Relaxed crystal structures

YbAuZn (Pnma), relaxed in r2SCAN:
{"group": "Pnma", "cell": {"a": 6.996, "b": 4.491, "c": 7.77}, "sites": [["Yb", "4c", 0.0087, 0.25, 0.1998], ["Au", "4c", 0.2833, 0.25, 0.903], ["Zn", "4c", 0.1775, 0.25, 0.5769]]}

ScPtZn (Pnma), relaxed in r2SCAN:
{"group": "Pnma", "cell": {"a": 6.493, "b": 4.01, "c": 7.933}, "sites": [["Sc", "4c", 0.0456, 0.25, 0.1795], ["Pt", "4c", 0.2422, 0.25, 0.8713], ["Zn", "4c", 0.1358, 0.25, 0.5576]]}

RhZn2 (Pnma), relaxed in r2SCAN:
{"group": "Pnma", "cell": {"a": 5.187, "b": 3.956, "c": 7.902}, "sites": [["Zn", "4c", 0.1308, 0.25, 0.2221], ["Rh", "4c", 0.1415, 0.25, 0.882], ["Zn", "4c", 0.1446, 0.25, 0.5559]]}

RhZnGe (Pnma), relaxed in r2SCAN:
{"group": "Pnma", "cell": {"a": 5.706, "b": 3.769, "c": 8.239}, "sites": [["Zn", "4c", 0.0441, 0.25, 0.1545], ["Rh", "4c", 0.2772, 0.25, 0.8337], ["Ge", "4c", 0.1712, 0.25, 0.5392]]}

RhZnGa (Pnma), relaxed in r2SCAN:
{"group": "Pnma", "cell": {"a": 4.979, "b": 4.132, "c": 8.1}, "sites": [["Zn", "4c", 0.1187, 0.25, 0.2027], ["Rh", "4c", 0.169, 0.25, 0.8676], ["Ga", "4c", 0.1648, 0.25, 0.5454]]}

IrZnGa (Pnma), relaxed in r2SCAN:
{"group": "Pnma", "cell": {"a": 4.957, "b": 4.17, "c": 8.204}, "sites": [["Zn", "4c", 0.1135, 0.25, 0.1955], ["Ir", "4c", 0.1847, 0.25, 0.8625], ["Ga", "4c", 0.1723, 0.25, 0.5397]]}

LaPtZn (Pnma), relaxed in r2SCAN:
{"group": "Pnma", "cell": {"a": 7.2, "b": 4.359, "c": 8.197}, "sites": [["La", "4c", 0.0351, 0.25, 0.1926], ["Pt", "4c", 0.267, 0.25, 0.8894], ["Zn", "4c", 0.1454, 0.25, 0.5671]]}
